Relaxed structures: In0.25Ga0.75As0.6875Sb0.3125/Al0.5625Ga0.4375As0.4375Sb0.5625 on InP(001)

Each layer is strained to the substrate's lattice, and an alloy is one quasirandom cell.

A superlattice of the two layers (Al14As28Ga29In5Sb20), relaxed in r2SCAN:
96
Lattice="8.3226 0 0 0 8.3226 0 0 0 35.6513" pbc="T T T"
Ga 8.25 4.155 0.714
In 8.299 0.005 0.816
Ga 4.25 4.173 0.816
Ga 4.181 8.312 0.933
As 6.257 4.166 2.249
As 2.155 0.002 2.309
Sb 2.076 4.157 2.252
As 6.163 8.315 2.371
Ga 2.112 1.988 3.737
Ga 6.207 2.094 3.701
Ga 6.217 6.225 3.715
Ga 2.098 6.332 3.72
As 0.003 2.042 5.014
As 0.018 6.27 5.032
As 4.129 6.252 5.14
As 4.15 2.062 5.165
Ga 4.072 4.169 6.502
In 0.129 4.145 6.551
Ga 4.151 8.304 6.592
In 0.02 0.005 6.651
As 6.125 8.261 8.049
As 2.231 4.134 8.131
Sb 6.14 4.223 8.054
As 2.21 0.017 8.155
Ga 2.155 6.224 9.498
Ga 6.179 6.35 9.541
Ga 2.242 2.089 9.601
In 6.103 1.979 9.655
Sb -0.001 6.206 11.015
Sb 0.099 2.13 11.12
Sb 4.164 6.272 11.183
As 4.074 2.042 11.284
Ga 4.232 4.087 12.654
Ga 8.214 4.19 12.689
Ga 4.115 0.062 12.768
In 0.039 8.299 12.82
As 6.129 0.018 14.209
As 6.21 4.148 14.161
Sb 2.079 4.176 14.156
As 2.19 0.004 14.301
Ga 6.208 2.069 15.598
Ga 6.188 6.261 15.575
Ga 2.102 2.03 15.669
Ga 2.126 6.308 15.68
As 8.303 6.278 16.943
As 8.309 2.051 16.97
As 4.163 2.074 17.059
As 4.174 6.257 17.071
Al 8.316 4.171 18.268
Al 4.163 4.162 18.405
Ga 0.026 8.319 18.377
Ga 4.104 0.007 18.477
Sb 2.027 4.172 19.925
Sb 6.293 4.172 19.948
As 2.02 8.318 19.858
Sb 6.274 8.317 19.975
Al 1.96 1.952 21.371
Al 1.976 6.376 21.4
Ga 6.355 2.088 21.522
Al 6.361 6.237 21.573
As 0.048 2.047 22.943
Sb 4.124 2.054 22.909
As 0.06 6.281 22.97
Sb 4.119 6.28 22.979
Al 0.105 4.153 24.296
Al 0.012 0.014 24.393
Al 4.024 4.134 24.495
Ga 4.167 0.041 24.562
As 2.036 0.027 25.846
As 6.296 0.026 25.855
As 2.005 4.13 25.873
Sb 6.28 4.145 25.877
Al 2.056 6.254 27.173
Ga 1.986 2.056 27.295
Ga 6.259 6.369 27.313
Ga 6.35 1.963 27.389
As 0.042 2.023 28.822
Sb 4.132 2.032 28.835
Sb 0.04 6.273 28.836
Sb 4.116 6.296 28.825
Al 0.004 4.036 30.238
Ga 0.111 0.084 30.364
Al 4.16 4.164 30.36
Ga 4.023 0.005 30.504
Sb 6.284 0.018 31.879
Sb 2.039 4.146 31.9
Sb 6.284 4.138 31.891
As 2.006 0.023 31.97
Al 1.958 6.32 33.419
Al 1.978 2.01 33.455
Ga 6.321 2.067 33.482
Al 6.367 6.248 33.463
As 8.306 2.141 34.914
As 0 6.181 34.92
Sb 4.165 6.282 34.929
Sb 4.168 2.044 34.973
